Relaxed crystal structures

TlYNbO2 (P-3m1), relaxed in r2SCAN:
{"group": "P-3m1", "cell": {"a": 3.453, "c": 18.481}, "sites": [["Tl", "2d", "1/3", "2/3", 0.0847], ["Y", "2c", 0, 0, 0.2743], ["Nb", "2d", "1/3", "2/3", 0.5519], ["O", "2d", "1/3", "2/3", 0.2224], ["O", "2d", "1/3", "2/3", 0.6604]]}

TlYNbO2 (I4/mmm), relaxed in r2SCAN:
{"group": "I4/mmm", "cell": {"a": 4.041, "c": 42.372}, "sites": [["Nb", "4c", 0, 0.5, 0], ["Nb", "4e", 0, 0, 0.0485], ["O", "8g", 0, 0.5, 0.0532], ["Y", "4e", 0.5, 0.5, 0.093], ["O", "8g", 0, 0.5, 0.1195], ["Y", "4e", 0, 0, 0.1424], ["Tl", "4e", 0.5, 0.5, 0.193], ["Tl", "4e", 0, 0, 0.2296]]}

TlYNbO2 (P3), relaxed in r2SCAN:
{"group": "P3", "cell": {"a": 5.881, "c": 46.088}, "sites": [["O", "3d", 0.2393, -0.0574, 0], ["O", "3d", 0.0391, 0.669, 0.0571], ["O", "3d", 0.9602, 0.3348, 0.1105], ["O", "3d", 0.708, 0.0012, 0.1642], ["O", "3d", 0.6264, 0.6691, 0.2179], ["O", "3d", 0.3757, 0.332, 0.2711], ["O", "3d", 0.2914, -0.0097, 0.3244], ["O", "3d", 0.1753, 0.8161, 0.3834], ["Y", "1a", 0, 0, 0.972], ["Y", "1a", 0, 0, 0.0369], ["Y", "1b", "1/3", "2/3", 0.0188], ["Y", "1b", "1/3", "2/3", 0.0897], ["Y", "1c", "2/3", "1/3", 0.073], ["Y", "1c", "2/3", "1/3", 0.1434], ["Y", "1a", 0, 0, 0.1267], ["Y", "1a", 0, 0, 0.1971], ["Y", "1b", "1/3", "2/3", 0.1804], ["Y", "1b", "1/3", "2/3", 0.251], ["Y", "1c", "2/3", "1/3", 0.2338], ["Y", "1c", "2/3", "1/3", 0.3044], ["Y", "1a", 0, 0, 0.2864], ["Y", "1a", 0, 0, 0.3564], ["Y", "1b", "1/3", "2/3", 0.3436], ["Nb", "3d", 0.4925, 0.5096, 0.412], ["O", "3d", 0.8321, 0.6635, 0.4375], ["Nb", "3d", 0.1671, 0.3341, 0.4633], ["O", "3d", 0.4898, -0.0216, 0.4921], ["Nb", "3d", 0.835, 0.6695, 0.5192], ["Nb", "1b", "1/3", "2/3", 0.5306], ["Nb", "1a", 0, 0, 0.5646], ["Nb", "1c", "2/3", "1/3", 0.5643], ["Nb", "3d", 0.5993, 0.6707, 0.6012], ["Tl", "3d", 0.9756, 0.6656, 0.653], ["Tl", "3d", 0.3334, -0.0026, 0.7134], ["Tl", "1a", 0, 0, 0.7794], ["Tl", "1b", "1/3", "2/3", 0.7813], ["Tl", "1c", "2/3", "1/3", 0.7795], ["Tl", "3d", 0.6679, 0.0005, 0.8442], ["Tl", "3d", 0.3413, -0.0021, 0.9068]]}

TlYNbO2 (P3), relaxed in r2SCAN:
{"group": "P3", "cell": {"a": 5.882, "c": 45.164}, "sites": [["O", "1a", 0, 0, 0.0039], ["O", "1b", "1/3", "2/3", 0.001], ["O", "1c", "2/3", "1/3", 0.0038], ["Y", "3d", 0.3305, -0.007, 0.0208], ["O", "3d", 0.0124, 0.6345, 0.0548], ["O", "3d", 0.9722, 0.3461, 0.1134], ["O", "3d", 0.712, 0.0038, 0.1678], ["O", "3d", 0.6233, 0.6654, 0.2219], ["O", "3d", 0.3744, 0.3309, 0.2764], ["O", "3d", 0.291, -0.0096, 0.3306], ["O", "3d", 0.1773, 0.8151, 0.391], ["Y", "1b", "1/3", "2/3", 0.0895], ["Y", "1c", "2/3", "1/3", 0.0817], ["Y", "1c", "2/3", "1/3", 0.1509], ["Y", "1a", 0, 0, 0.1316], ["Y", "1a", 0, 0, 0.2038], ["Y", "1b", "1/3", "2/3", 0.1861], ["Y", "1b", "1/3", "2/3", 0.2582], ["Y", "1c", "2/3", "1/3", 0.2411], ["Y", "1c", "2/3", "1/3", 0.313], ["Y", "1a", 0, 0, 0.2949], ["Y", "1a", 0, 0, 0.3659], ["Y", "1b", "1/3", "2/3", 0.3525], ["Nb", "3d", 0.4938, 0.5077, 0.4211], ["O", "3d", 0.8364, 0.6726, 0.4461], ["Nb", "3d", 0.1743, 0.348, 0.4733], ["O", "3d", 0.4986, 0.0013, 0.5003], ["Nb", "3d", 0.8386, 0.6602, 0.5309], ["Nb", "1b", "1/3", "2/3", 0.5698], ["Nb", "1a", 0, 0, 0.5787], ["Nb", "1c", "2/3", "1/3", 0.5785], ["Nb", "3d", 0.616, 0.6672, 0.6187], ["Tl", "3d", 0.9758, 0.6667, 0.6713], ["Tl", "3d", 0.3335, -0.002, 0.7327], ["Tl", "1a", 0, 0, 0.7998], ["Tl", "1b", "1/3", "2/3", 0.8011], ["Tl", "1c", "2/3", "1/3", 0.7996], ["Tl", "3d", 0.6671, 0.0012, 0.865], ["Tl", "1a", 0, 0, 0.9297], ["Tl", "1b", "1/3", "2/3", 0.9301], ["Tl", "1c", "2/3", "1/3", 0.9302]]}

TlYNbO2 (P1), relaxed in r2SCAN:
{"group": "P1", "cell": {"a": 5.843, "b": 5.987, "c": 48.4, "alpha": 88.28, "beta": 92.04, "gamma": 120.85}, "sites": [["O", "1a", 0.333, 0.667, 0.0054], ["Nb", "1a", 0.3402, 0.6532, 0.0414], ["O", "1a", 0.0297, 0.6316, 0.056], ["O", "1a", 0.3692, 0.3643, 0.0552], ["O", "1a", 0.6301, 0.9682, 0.0562], ["O", "1a", 0.3203, -0.0021, 0.1028], ["O", "1a", 0.0087, 0.2653, 0.1025], ["O", "1a", 0.7368, 0.6837, 0.1025], ["O", "1a", 0.0782, 0.6448, 0.1527], ["O", "1a", 0.3679, 0.3584, 0.1528], ["O", "1a", 0.6582, 0.9355, 0.1528], ["O", "1a", 1.0059, 0.3036, 0.2036], ["O", "1a", 0.7167, 0.5962, 0.2035], ["O", "1a", 0.4207, 0.0142, 0.2034], ["O", "1a", 0.7676, -0.0328, 0.2546], ["O", "1a", 0.0609, 0.6769, 0.2547], ["O", "1a", 0.3545, 0.2605, 0.2548], ["O", "1a", 0.7007, 0.629, 0.306], ["O", "1a", 0.4059, 0.9159, 0.3059], ["O", "1a", 0.1158, 0.3342, 0.3058], ["O", "1a", 0.4619, 0.2873, 0.3565], ["O", "1a", 0.7561, 0.0014, 0.3566], ["O", "1a", 1.0444, 0.5814, 0.3566], ["O", "1a", 0.3928, 0.9401, 0.4071], ["O", "1a", 0.1118, 0.2489, 0.407], ["O", "1a", 0.8005, 0.6582, 0.4072], ["O", "1a", 0.2857, 0.754, 0.4633], ["O", "1a", 0.2942, 0.3076, 0.4634], ["O", "1a", 0.7532, 0.7687, 0.4636], ["Y", "1a", 0.6852, 0.3198, 0.0831], ["Y", "1a", 0.0123, -0.0157, 0.0699], ["Y", "1a", 0.0328, -0.0204, 0.1362], ["Y", "1a", 0.3573, 0.6485, 0.1191], ["Y", "1a", 0.3789, 0.6434, 0.1862], ["Y", "1a", 0.7035, 0.3073, 0.1699], ["Y", "1a", 0.7254, 0.3022, 0.2369], ["Y", "1a", 0.05, -0.0293, 0.2213], ["Y", "1a", 0.072, -0.0346, 0.2882], ["Y", "1a", 0.3965, 0.6292, 0.2725], ["Y", "1a", 0.4185, 0.6237, 0.3396], ["Y", "1a", 0.7431, 0.2925, 0.3232], ["Y", "1a", 0.766, 0.2878, 0.3904], ["Y", "1a", 0.0896, -0.0491, 0.3734], ["Y", "1a", 0.1152, -0.0489, 0.4398], ["Y", "1a", 0.4375, 0.6156, 0.4272], ["Nb", "1a", 0.6089, 0.4538, 0.4916], ["Nb", "1a", 0.6063, 0.9172, 0.4916], ["Nb", "1a", 0.1402, 0.45, 0.4918], ["O", "1a", 0.9593, 0.6055, 0.5154], ["O", "1a", 0.45, 0.101, 0.5147], ["O", "1a", 0.9581, 0.1037, 0.5154], ["Nb", "1a", 0.3, 0.2684, 0.5434], ["Nb", "1a", 0.7828, 0.7603, 0.5424], ["Nb", "1a", 0.2994, 0.7685, 0.5435], ["Nb", "1a", 0.799, 0.2678, 0.545], ["Nb", "1a", 0.3135, 0.513, 0.5943], ["Nb", "1a", 0.8172, 0.0075, 0.5935], ["Nb", "1a", 0.3225, 0.0176, 0.5936], ["Nb", "1a", 0.8173, 0.5225, 0.5936], ["Nb", "1a", 0.3423, 0.2686, 0.6441], ["Nb", "1a", 0.8402, 0.7645, 0.6452], ["Nb", "1a", 0.3416, 0.7609, 0.6441], ["Nb", "1a", 0.8232, 0.2573, 0.638], ["O", "1a", 0.5016, 0.5886, 0.6685], ["Tl", "1a", 1.2246, -0.0604, 0.698], ["Tl", "1a", 0.9011, 0.2731, 0.6974], ["Tl", "1a", 0.5934, 0.2938, 0.7525], ["Tl", "1a", 0.2684, 0.6161, 0.7517], ["Tl", "1a", 0.9196, 0.9451, 0.7544], ["Tl", "1a", 0.9457, 0.2702, 0.8136], ["Tl", "1a", 0.2807, 0.9364, 0.8108], ["Tl", "1a", 0.6117, 0.5986, 0.8166], ["Tl", "1a", 0.6291, 0.2798, 0.8755], ["Tl", "1a", 0.2969, 0.6314, 0.8745], ["Tl", "1a", 0.9758, 0.9599, 0.8743], ["Tl", "1a", 0.9882, 0.2592, 0.9316], ["Tl", "1a", 0.3153, 0.8908, 0.9469], ["Tl", "1a", 0.6474, 0.6022, 0.9302], ["Tl", "1a", -0.0449, 0.0013, 0.9913], ["Tl", "1a", 0.7088, 0.3785, -0.011]]}

TlYNbO2 (Cm), relaxed in r2SCAN:
{"group": "Cm", "cell": {"a": 14.28, "b": 3.442, "c": 57.146, "beta": 86.09}, "sites": [["O", "2a", 0.179, 0, 0.9966], ["O", "2a", 0.5097, 0, 1.0014], ["O", "2a", 0.8324, 0, -0.0017], ["Y", "2a", 0.6584, 0, 0.0215], ["Y", "2a", 0.9343, 0, 0.0252], ["O", "2a", 0.0738, 0, 0.0425], ["O", "2a", 0.4079, 0, 0.0496], ["O", "2a", 0.7272, 0, 0.0553], ["Y", "2a", 0.5479, 0, 0.0721], ["Y", "2a", 0.2802, 0, 0.0749], ["O", "2a", 0.0999, 0, 0.0924], ["O", "2a", 0.4185, 0, 0.0967], ["O", "2a", 0.7546, 0, 0.1059], ["Y", "2a", 0.8983, 0, 0.1204], ["Y", "2a", 0.1667, 0, 0.1269], ["O", "2a", 0.0173, 0, 0.1431], ["O", "2a", 0.3396, 0, 0.1478], ["O", "2a", 0.6592, 0, 0.1524], ["Y", "2a", 0.5099, 0, 0.1681], ["Y", "2a", 0.7788, 0, 0.1749], ["O", "2a", 0.922, 0, 0.1897], ["O", "2a", 0.2562, 0, 0.1986], ["O", "2a", 0.5732, 0, 0.2037], ["Y", "2a", 0.3993, 0, 0.2199], ["Y", "2a", 0.1263, 0, 0.2235], ["O", "2a", -0.0475, 0, 0.2401], ["O", "2a", 0.269, 0, 0.2451], ["O", "2a", 0.6032, 0, 0.2544], ["Y", "2a", 0.7471, 0, 0.2686], ["Y", "2a", 0.0165, 0, 0.2753], ["O", "2a", 0.8674, 0, 0.2909], ["O", "2a", 0.186, 0, 0.296], ["O", "2a", 0.5078, 0, 0.3011], ["Y", "2a", 0.3601, 0, 0.3162], ["Y", "2a", 0.6271, 0, 0.3233], ["O", "2a", 0.7714, 0, 0.3363], ["O", "2a", 0.1036, 0, 0.3475], ["O", "2a", 0.4111, 0, 0.3543], ["Y", "2a", 0.2527, 0, 0.3662], ["Y", "2a", -0.0215, 0, 0.3748], ["O", "2a", 0.7623, 0, 0.3896], ["O", "2a", 0.1269, 0, 0.393], ["O", "2a", 0.4972, 0, 0.3987], ["Nb", "2a", 0.6295, 0, 0.4084], ["O", "2a", 0.6353, 0, 0.4387], ["Nb", "2a", 0.0683, 0, 0.9725], ["Nb", "2a", 0.401, 0, 0.9738], ["Nb", "2a", 0.7356, 0, 0.9717], ["Nb", "2a", 0.2477, 0, 0.9338], ["Nb", "2a", 0.5697, 0, 0.9315], ["Nb", "2a", 0.9043, 0, 0.9335], ["Nb", "2a", 0.0466, 0, 0.8867], ["Nb", "2a", 0.4002, 0, 0.8937], ["Nb", "2a", 0.7301, 0, 0.8866], ["Nb", "2a", 0.2019, 0, 0.8405], ["Nb", "2a", 0.5523, 0, 0.8494], ["Nb", "2a", 0.8704, 0, 0.8504], ["Nb", "2a", 0.0159, 0, 0.8126], ["Nb", "2a", 0.3437, 0, 0.8017], ["Nb", "2a", 0.6791, 0, 0.8014], ["O", "2a", 0.1562, 0, 0.9077], ["O", "2a", 0.2981, 0, 0.8679], ["O", "2a", 0.4312, 0, 0.8293], ["O", "2a", 0.8106, 0, 0.7849], ["Tl", "2a", 0.5122, 0, 0.768], ["Tl", "2a", 0.193, 0, 0.7511], ["Tl", "2a", 0.8884, 0, 0.7315], ["Tl", "2a", 0.5857, 0, 0.7078], ["Tl", "2a", 0.2795, 0, 0.6872], ["Tl", "2a", 0.9703, 0, 0.6647], ["Tl", "2a", 0.6677, 0, 0.6455], ["Tl", "2a", 0.3549, 0, 0.6224], ["Tl", "2a", 0.0526, 0, 0.6044], ["Tl", "2a", 0.7401, 0, 0.5806], ["Tl", "2a", 0.4396, 0, 0.5622], ["Tl", "2a", 0.1254, 0, 0.5382], ["Tl", "2a", 0.83, 0, 0.5206], ["Tl", "2a", 0.5131, 0, 0.4947], ["Tl", "2a", 0.2096, 0, 0.4794], ["Tl", "2a", 0.8963, 0, 0.4549]]}

TlYNbO2 (P1), relaxed in r2SCAN:
{"group": "P1", "cell": {"a": 5.782, "b": 5.783, "c": 49.095, "alpha": 89.9, "beta": 91.01, "gamma": 118.45}, "sites": [["O", "1a", 0.333, 0.667, 0.9907], ["O", "1a", 0.8263, 0.6683, 0.9912], ["O", "1a", 0.332, 0.1744, 0.9913], ["O", "1a", 0.8315, 0.1679, 0.9915], ["Nb", "1a", 0.6679, 0.3383, 0.0159], ["Nb", "1a", 0.1709, 0.3447, 0.0168], ["Nb", "1a", 0.662, 0.8351, 0.0168], ["Nb", "1a", 0.1709, 0.8367, 0.016], ["O", "1a", 0.3383, 0.6754, 0.0428], ["O", "1a", 0.8365, 0.659, 0.0448], ["O", "1a", 0.3552, 0.1839, 0.0449], ["O", "1a", 0.8304, 0.1776, 0.0451], ["O", "1a", 0.3287, 0.0287, 0.1025], ["O", "1a", 0.0066, 0.3059, 0.1022], ["O", "1a", 0.7306, 0.7079, 0.1024], ["O", "1a", 0.0711, 0.6862, 0.1526], ["O", "1a", 0.3581, 0.392, 0.1526], ["O", "1a", 0.6504, 0.9709, 0.1526], ["O", "1a", 0.9951, 0.3537, 0.2027], ["O", "1a", 0.7066, 0.6506, 0.2029], ["O", "1a", 0.4123, 0.0681, 0.2028], ["O", "1a", 0.7501, 0.0259, 0.2539], ["O", "1a", 0.0447, 0.7325, 0.2537], ["O", "1a", 0.3351, 0.3178, 0.2538], ["O", "1a", 0.6815, 0.7006, 0.3047], ["O", "1a", 0.3858, 0.9912, 0.3049], ["O", "1a", 0.0984, 0.4079, 0.3048], ["O", "1a", 0.4363, 0.3682, 0.3555], ["O", "1a", 0.7306, 0.0783, 0.3551], ["O", "1a", 1.016, 0.6577, 0.3551], ["O", "1a", 0.3639, 0.0223, 0.4049], ["O", "1a", 0.0791, 0.3421, 0.406], ["O", "1a", 0.7776, 0.7564, 0.4051], ["O", "1a", 0.4447, 0.4001, 0.4512], ["O", "1a", 0.725, -0.0092, 0.4608], ["O", "1a", 1.1178, 0.7079, 0.4606], ["Y", "1a", 0.6799, 0.3436, 0.0808], ["Y", "1a", 0.0159, 0.0054, 0.0725], ["Y", "1a", 0.0263, 0.0197, 0.1369], ["Y", "1a", 0.3562, 0.6787, 0.1194], ["Y", "1a", 0.3647, 0.6877, 0.1862], ["Y", "1a", 0.6999, 0.3531, 0.17], ["Y", "1a", 0.7088, 0.3613, 0.2365], ["Y", "1a", 0.0396, 0.0221, 0.2213], ["Y", "1a", 0.0481, 0.03, 0.2875], ["Y", "1a", 0.3835, 0.6952, 0.2723], ["Y", "1a", 0.3933, 0.7042, 0.3388], ["Y", "1a", 0.7238, 0.3648, 0.3228], ["Y", "1a", 0.7311, 0.3712, 0.3897], ["Y", "1a", 0.0672, 0.0363, 0.3723], ["Y", "1a", 0.0855, 0.0436, 0.4366], ["Y", "1a", 0.4154, 0.7029, 0.4263], ["Nb", "1a", 0.9314, 0.3697, 0.4899], ["Nb", "1a", 0.4213, 0.3594, 0.4912], ["Nb", "1a", 0.934, 0.8746, 0.4937], ["Nb", "1a", 0.4294, 0.8777, 0.492], ["Nb", "1a", 0.1876, 0.6219, 0.5407], ["Nb", "1a", 0.6892, 0.1248, 0.5407], ["Nb", "1a", 0.1915, 0.1237, 0.542], ["Nb", "1a", 0.688, 0.6256, 0.541], ["Nb", "1a", 0.4544, 0.3838, 0.5907], ["Nb", "1a", 0.9416, 0.871, 0.5906], ["Nb", "1a", 0.444, 0.8814, 0.5898], ["Nb", "1a", 0.9512, 0.3723, 0.589], ["Tl", "1a", 0.5802, -0.2253, 0.6453], ["Tl", "1a", -0.0933, 0.4594, 0.6471], ["Tl", "1a", 0.2407, 0.112, 0.644], ["Tl", "1a", 0.5904, 0.1519, 0.7038], ["Tl", "1a", 0.2509, 0.4855, 0.7056], ["Tl", "1a", 0.9337, 0.8394, 0.7031], ["Tl", "1a", 0.9873, 0.2047, 0.7929], ["Tl", "1a", 0.3143, 0.865, 0.7665], ["Tl", "1a", 0.6581, 0.5331, 0.7604], ["Tl", "1a", 0.3067, -0.1236, 0.8326], ["Tl", "1a", -0.3661, 0.5351, 0.8235], ["Tl", "1a", 0.3251, -0.086, 0.8988], ["Tl", "1a", 0.6984, 0.5937, 0.8864], ["Tl", "1a", 0.0088, 0.2415, 0.8636], ["Tl", "1a", -0.1241, 0.17, 0.9387], ["Tl", "1a", 0.5055, 0.5047, 0.9489]]}

TlYNbO2 (P1), relaxed in r2SCAN:
{"group": "P1", "cell": {"a": 5.81, "b": 5.934, "c": 49.061, "alpha": 91.98, "beta": 89.79, "gamma": 120.71}, "sites": [["O", "1a", 0.333, 0.667, 0.9907], ["O", "1a", 0.8363, 0.6729, 0.9907], ["O", "1a", 0.3266, 0.164, 0.9907], ["O", "1a", 0.8361, 0.1642, 0.9906], ["Nb", "1a", 0.6715, 0.3431, 0.0144], ["Nb", "1a", 0.1749, 0.3513, 0.0161], ["Nb", "1a", 0.6648, 0.8398, 0.0161], ["Nb", "1a", 0.1758, 0.8401, 0.0161], ["O", "1a", 0.3424, 0.6865, 0.0425], ["O", "1a", 0.8372, 0.6696, 0.0441], ["O", "1a", 0.3599, 0.1989, 0.0441], ["O", "1a", 0.8309, 0.193, 0.0441], ["O", "1a", 0.3258, 0.0536, 0.1012], ["O", "1a", 0.0046, 0.3294, 0.1014], ["O", "1a", 0.7276, 0.7328, 0.1014], ["O", "1a", 0.0744, 0.7295, 0.1513], ["O", "1a", 0.3604, 0.4368, 0.1514], ["O", "1a", 0.6554, 0.0162, 0.1514], ["O", "1a", 0.9975, 0.4089, 0.2015], ["O", "1a", 0.7092, 0.7028, 0.2014], ["O", "1a", 0.4126, 0.1204, 0.2013], ["O", "1a", 0.7556, 0.0987, 0.2522], ["O", "1a", 0.0492, 0.8075, 0.2523], ["O", "1a", 0.3431, 0.3923, 0.2524], ["O", "1a", 0.6857, 0.7861, 0.3032], ["O", "1a", 0.3896, 0.0719, 0.3032], ["O", "1a", 0.1012, 0.49, 0.3031], ["O", "1a", 0.4425, 0.4669, 0.3531], ["O", "1a", 0.7391, 0.1837, 0.3531], ["O", "1a", 0.0239, 0.7626, 0.3532], ["O", "1a", 0.3712, 0.1395, 0.4032], ["O", "1a", 0.0947, 0.462, 0.4034], ["O", "1a", 0.7713, 0.8631, 0.4034], ["O", "1a", 0.2685, 0.5243, 0.4611], ["O", "1a", 0.7452, 0.0108, 0.4612], ["O", "1a", 0.2595, 0.0048, 0.4611], ["Y", "1a", 0.6846, 0.3681, 0.0795], ["Y", "1a", 0.0093, 0.028, 0.0711], ["Y", "1a", 0.0291, 0.0527, 0.1353], ["Y", "1a", 0.354, 0.7131, 0.1177], ["Y", "1a", 0.3718, 0.7408, 0.1844], ["Y", "1a", 0.6981, 0.3971, 0.1681], ["Y", "1a", 0.7147, 0.4247, 0.2345], ["Y", "1a", 0.041, 0.0855, 0.2194], ["Y", "1a", 0.0576, 0.1128, 0.2855], ["Y", "1a", 0.3839, 0.7695, 0.2702], ["Y", "1a", 0.4006, 0.7965, 0.3367], ["Y", "1a", 0.7268, 0.4571, 0.3202], ["Y", "1a", 0.7445, 0.4851, 0.3869], ["Y", "1a", 0.0697, 0.1397, 0.3695], ["Y", "1a", 0.0886, 0.1712, 0.4337], ["Y", "1a", 0.4147, 0.8319, 0.4261], ["Nb", "1a", 0.922, 0.3581, 0.4904], ["Nb", "1a", 0.4336, 0.3599, 0.4905], ["Nb", "1a", 0.9231, 0.8496, 0.4904], ["Nb", "1a", 0.4247, 0.855, 0.4908], ["Nb", "1a", 0.4308, 0.6212, 0.5396], ["Nb", "1a", 0.9285, 0.1205, 0.539], ["Nb", "1a", 0.4316, 0.1225, 0.5396], ["Nb", "1a", 0.9334, 0.6245, 0.5397], ["Nb", "1a", 0.4243, 0.3791, 0.5877], ["Nb", "1a", 0.9363, 0.8841, 0.5891], ["Nb", "1a", 0.449, 0.8938, 0.5881], ["Nb", "1a", 0.9376, 0.398, 0.5883], ["Tl", "1a", 0.6035, 0.5491, 0.6443], ["Tl", "1a", 0.9221, 0.1868, 0.6426], ["Tl", "1a", 0.2445, 0.8645, 0.6436], ["Tl", "1a", 0.6043, 0.2311, 0.7015], ["Tl", "1a", 0.267, 0.563, 0.7018], ["Tl", "1a", 0.9376, 0.8986, 0.7021], ["Tl", "1a", 0.2861, 0.2773, 0.7638], ["Tl", "1a", 0.6199, 0.9438, 0.7636], ["Tl", "1a", 0.9523, 0.6107, 0.7644], ["Tl", "1a", 0.3019, 0.623, 0.8236], ["Tl", "1a", 0.6292, 0.2852, 0.8236], ["Tl", "1a", 0.6344, 0.9897, 0.8844], ["Tl", "1a", 0.9725, 0.6478, 0.8831], ["Tl", "1a", 0.9647, 0.9582, 0.8252], ["Tl", "1a", 0.9896, 0.984, 0.9504], ["Tl", "1a", 0.312, 0.3288, 0.8844]]}

TlYNbO2 (P-1), relaxed in r2SCAN:
{"group": "P-1", "cell": {"a": 5.403, "b": 5.68, "c": 22.439, "alpha": 84.81, "beta": 88.85, "gamma": 88.97}, "sites": [["Tl", "2i", 0.2389, 0.4607, 0.1124], ["Tl", "2i", 0.2491, 0.9867, 0.0393], ["Tl", "2i", 0.2551, 0.5146, 0.9607], ["Tl", "2i", 0.2558, 0.0408, 0.8877], ["Y", "2i", 0.2243, 0.9243, 0.2121], ["Y", "2i", 0.2441, 0.3891, 0.311], ["Y", "2i", 0.256, 0.5757, 0.7877], ["Y", "2i", 0.2908, 0.1096, 0.6917], ["Nb", "2i", 0.1277, 0.0844, 0.4459], ["Nb", "2i", 0.1267, 0.5903, 0.447], ["Nb", "2i", 0.3716, 0.6585, 0.5565], ["Nb", "2i", 0.3837, 0.1605, 0.5519], ["O", "2i", 0.0191, 0.3428, 0.7403], ["O", "2i", 0.0199, 0.844, 0.7385], ["O", "2i", 0.0385, 0.6394, 0.6123], ["O", "2i", 0.0572, 0.144, 0.6098], ["O", "2i", 0.4552, 0.6106, 0.3842], ["O", "2i", 0.4576, 0.1089, 0.383], ["O", "2i", 0.48, 0.1611, 0.2528], ["O", "2i", 0.4805, 0.6587, 0.2548]]}

YNb2O3 (P-1), relaxed in r2SCAN:
{"group": "P-1", "cell": {"a": 5.295, "b": 5.732, "c": 11.147, "alpha": 94.51, "beta": 101.92, "gamma": 88.47}, "sites": [["Y", "2i", 0.0627, 0.7645, 0.1025], ["Y", "2i", 0.5233, 0.2646, 0.0987], ["O", "2i", 0.2432, 0.5, 0.9863], ["O", "2i", 0.246, -0.0009, 0.9923], ["Nb", "2i", 0.0783, 0.5447, 0.3881], ["Nb", "2i", 0.0758, 0.0527, 0.3904], ["Nb", "2i", 0.5781, 0.7997, 0.3835], ["Nb", "2i", 0.5697, 0.3006, 0.3933], ["O", "2i", 0.3491, 0.0301, 0.2657], ["O", "2i", 0.3508, 0.5303, 0.2622], ["O", "2i", 0.8605, 0.784, 0.2711], ["O", "2i", 0.8419, 0.2808, 0.2746]]}
